Relaxed structures: Pm-3m FeRh(100) on Fm-3m ZrN(100)

5 cells of FeRh(100) on 4 of ZrN(100), with [02-1] along [011]; the film is strained by −2.9% and −2.9% in the plane and +3.2% along its normal. The learned potential PET-MAD placed the film on the substrate, for up to three pairs of terminations. DFT then relaxed up to 6 Å on each side of the interface, with the rest of the substrate held and the rest of the film rigid, and the same atoms of each slab alone.

The interface (20 Fe, 24 N, 20 Rh and 24 Zr atoms), relaxed in r2SCAN+rVV10:
88
Lattice="6.4773 0 0 0 6.4773 0 0 0 38.4" pbc="T T F"
N 0.004 0.001 6.774
N 3.243 0.001 6.774
N 0.004 3.24 6.774
N 3.243 3.24 6.774
Zr 1.621 1.62 6.978
Zr 4.859 1.62 6.978
Zr 1.621 4.858 6.978
Zr 4.859 4.858 6.978
N 1.621 1.619 9.129
N 4.86 1.619 9.129
N 1.621 4.857 9.129
N 4.86 4.857 9.129
Zr -0.001 3.237 9.162
Zr 3.238 3.237 9.162
Zr -0.001 6.476 9.162
Zr 3.238 6.476 9.162
N 0 0 11.438
N 3.239 0 11.438
Zr 1.619 1.619 11.438
Zr 4.858 1.619 11.438
N 0 3.239 11.438
N 3.239 3.239 11.438
Zr 1.619 4.858 11.438
Zr 4.858 4.858 11.438
Zr 0 0 13.729
Zr 3.239 0 13.729
N 1.619 1.619 13.729
N 4.858 1.619 13.729
Zr 0 3.239 13.729
Zr 3.239 3.239 13.729
N 1.619 4.858 13.729
N 4.858 4.858 13.729
Zr 1.619 1.619 16.022
Zr 4.858 1.619 16.044
Zr 1.619 4.858 16.018
Zr 4.858 4.858 16.022
N 3.242 0.001 16.095
N 6.476 0.003 16.096
N 3.24 3.236 16.095
N 6.474 3.238 16.096
N 1.619 4.857 18.115
N 1.619 1.62 18.237
N 4.858 4.858 18.237
N 4.858 1.619 18.264
Zr 0.081 0.042 18.491
Zr 3.158 3.197 18.489
Zr 6.435 3.319 18.489
Zr 3.281 6.396 18.49
Rh 4.857 1.61 20.436
Rh 2.208 0.312 20.831
Rh 1.03 2.901 20.827
Rh 3.562 4.257 20.831
Rh 6.151 5.435 20.828
Fe 0.216 0.977 22.218
Fe 3.021 2.236 22.219
Fe 5.487 3.444 22.218
Fe 4.228 6.249 22.219
Fe 1.617 4.845 22.27
Rh 2.259 0.332 23.857
Rh 4.857 1.607 23.941
Rh 0.978 2.881 23.855
Rh 3.583 4.205 23.856
Rh 6.132 5.486 23.856
Fe 0.336 0.944 25.388
Fe 2.901 2.27 25.388
Fe 5.52 3.563 25.388
Fe 1.618 4.845 25.365
Fe 4.194 6.128 25.389
Rh 2.266 0.311 26.956
Rh 4.857 1.607 26.956
Rh 0.971 2.902 26.956
Rh 3.561 4.198 26.956
Rh 6.152 5.493 26.956
Fe 0.323 0.959 28.497
Fe 2.914 2.255 28.497
Fe 5.505 3.55 28.497
Fe 1.618 4.845 28.497
Fe 4.209 6.141 28.497
Rh 2.266 0.311 30.037
Rh 4.857 1.607 30.037
Rh 0.971 2.902 30.037
Rh 3.561 4.198 30.037
Rh 6.152 5.493 30.037
Fe 0.323 0.959 31.577
Fe 2.914 2.255 31.577
Fe 5.505 3.55 31.577
Fe 1.618 4.845 31.577
Fe 4.209 6.141 31.577

The strained slab of Pm-3m FeRh(100) alone (20 Fe and 20 Rh atoms), relaxed in r2SCAN+rVV10:
40
Lattice="6.4773 0 0 0 6.4773 0 0 0 24" pbc="T T F"
Rh 2.268 0.306 6.697
Rh 4.858 1.601 6.697
Rh 0.972 2.897 6.697
Rh 3.563 4.192 6.697
Rh 6.154 5.488 6.697
Fe 0.323 0.954 8.07
Fe 2.914 2.249 8.07
Fe 5.505 3.545 8.07
Fe 1.619 4.84 8.07
Fe 4.21 6.136 8.07
Rh 2.265 0.304 9.671
Rh 4.856 1.6 9.671
Rh 0.969 2.895 9.671
Rh 3.56 4.191 9.671
Rh 6.151 5.486 9.671
Fe 0.323 0.953 11.193
Fe 2.914 2.249 11.193
Fe 5.505 3.544 11.193
Fe 1.618 4.84 11.193
Fe 4.21 6.135 11.193
Rh 2.266 0.305 12.77
Rh 4.857 1.601 12.77
Rh 0.97 2.896 12.77
Rh 3.561 4.192 12.77
Rh 6.152 5.487 12.77
Fe 0.323 0.953 14.311
Fe 2.914 2.249 14.311
Fe 5.505 3.544 14.311
Fe 1.618 4.84 14.311
Fe 4.209 6.135 14.311
Rh 2.266 0.305 15.851
Rh 4.857 1.601 15.851
Rh 0.97 2.896 15.851
Rh 3.561 4.192 15.851
Rh 6.152 5.487 15.851
Fe 0.323 0.953 17.391
Fe 2.914 2.249 17.391
Fe 5.505 3.544 17.391
Fe 1.618 4.84 17.391
Fe 4.209 6.135 17.391

The interface (20 Fe, 24 N, 20 Rh and 24 Zr atoms), relaxed in r2SCAN+rVV10:
88
Lattice="6.4773 0 0 0 6.4773 0 0 0 38.4" pbc="T T F"
N 0.004 0.001 6.923
N 3.243 0.001 6.923
N 0.004 3.24 6.923
N 3.243 3.24 6.923
Zr 1.621 1.62 7.127
Zr 4.859 1.62 7.127
Zr 1.621 4.858 7.127
Zr 4.859 4.858 7.127
N 1.621 1.619 9.279
N 4.86 1.619 9.279
Zr -0.001 3.237 9.311
Zr 3.238 3.237 9.311
N 1.621 4.857 9.279
N 4.86 4.857 9.279
Zr -0.001 6.476 9.311
Zr 3.238 6.476 9.311
N 0 0 11.588
N 3.239 0 11.588
Zr 1.619 1.619 11.588
Zr 4.858 1.619 11.588
N 0 3.239 11.588
N 3.239 3.239 11.588
Zr 1.619 4.858 11.588
Zr 4.858 4.858 11.588
Zr 0 0 13.878
Zr 3.239 0 13.878
N 1.619 1.619 13.878
N 4.858 1.619 13.878
Zr 0 3.239 13.878
Zr 3.239 3.239 13.878
N 1.619 4.858 13.878
N 4.858 4.858 13.878
N 3.239 0 16.23
N 6.477 0 16.187
Zr 1.628 1.623 16.157
Zr 4.844 1.627 16.158
N 0 3.238 16.214
Zr 1.632 4.85 16.157
Zr 4.848 4.853 16.157
N 3.239 3.238 16.27
Zr 6.472 0 18.436
N 1.617 1.606 18.412
N 4.837 1.634 18.375
N 1.637 4.842 18.367
N 4.861 4.87 18.416
Zr 6.477 3.239 18.499
Zr 3.238 3.239 18.594
Zr 3.239 6.476 18.552
Fe 4.721 1.6 20.341
Fe 1.742 4.892 20.317
Fe 1.319 1.197 20.437
Fe 5.178 5.271 20.46
Fe 0.019 3.223 21.065
Rh 3.244 6.452 21.875
Rh 2.05 2.626 22.329
Rh 4.451 3.792 22.322
Rh 5.902 1.177 22.39
Rh 0.601 5.237 22.406
Fe 1.454 0.636 23.773
Fe 3.909 1.79 23.769
Fe 0.011 3.205 23.792
Fe 2.599 4.623 23.773
Fe 5.048 5.779 23.77
Rh 5.859 1.245 25.362
Rh 1.974 2.579 25.354
Rh 4.531 3.834 25.354
Rh 0.645 5.166 25.364
Rh 3.252 6.446 25.451
Fe 1.309 0.615 26.907
Fe 3.9 1.91 26.907
Fe 0.013 3.206 26.907
Fe 2.604 4.501 26.907
Fe 5.195 5.797 26.907
Rh 5.843 1.263 28.448
Rh 1.956 2.558 28.448
Rh 4.547 3.854 28.448
Rh 0.661 5.149 28.448
Rh 3.252 6.445 28.448
Fe 1.309 0.615 29.988
Fe 3.9 1.91 29.988
Fe 0.013 3.206 29.988
Fe 2.604 4.501 29.988
Fe 5.195 5.797 29.988
Rh 5.843 1.263 31.529
Rh 1.956 2.558 31.529
Rh 4.547 3.854 31.529
Rh 0.661 5.149 31.529
Rh 3.252 6.445 31.529

The strained slab of Pm-3m FeRh(100) alone (20 Fe and 20 Rh atoms), relaxed in r2SCAN+rVV10:
40
Lattice="6.4773 0 0 0 6.4773 0 0 0 24" pbc="T T F"
Fe 6.167 2.273 6.516
Fe 3.668 1.142 6.571
Fe 2.182 3.398 6.568
Fe 5.027 4.773 6.573
Fe 0.824 6.249 6.574
Rh 2.926 5.511 8.006
Rh 5.506 0.336 8.133
Rh 1.624 1.613 8.136
Rh 4.229 2.931 8.133
Rh 0.347 4.207 8.132
Fe 3.551 0.948 9.658
Fe 6.165 2.272 9.673
Fe 2.302 3.595 9.658
Fe 4.842 4.885 9.658
Fe 1.011 6.136 9.659
Rh 5.521 0.327 11.204
Rh 1.633 1.628 11.205
Rh 4.22 2.916 11.205
Rh 0.332 4.217 11.205
Rh 2.926 5.511 11.231
Fe 3.574 0.976 12.77
Fe 6.165 2.272 12.77
Fe 2.279 3.567 12.77
Fe 4.87 4.863 12.77
Fe 0.983 6.158 12.77
Rh 5.517 0.329 14.311
Rh 1.631 1.624 14.311
Rh 4.222 2.92 14.311
Rh 0.336 4.215 14.311
Rh 2.926 5.511 14.311
Fe 3.574 0.976 15.851
Fe 6.165 2.272 15.851
Fe 2.279 3.567 15.851
Fe 4.87 4.863 15.851
Fe 0.983 6.158 15.851
Rh 5.517 0.329 17.391
Rh 1.631 1.624 17.391
Rh 4.222 2.92 17.391
Rh 0.336 4.215 17.391
Rh 2.926 5.511 17.391
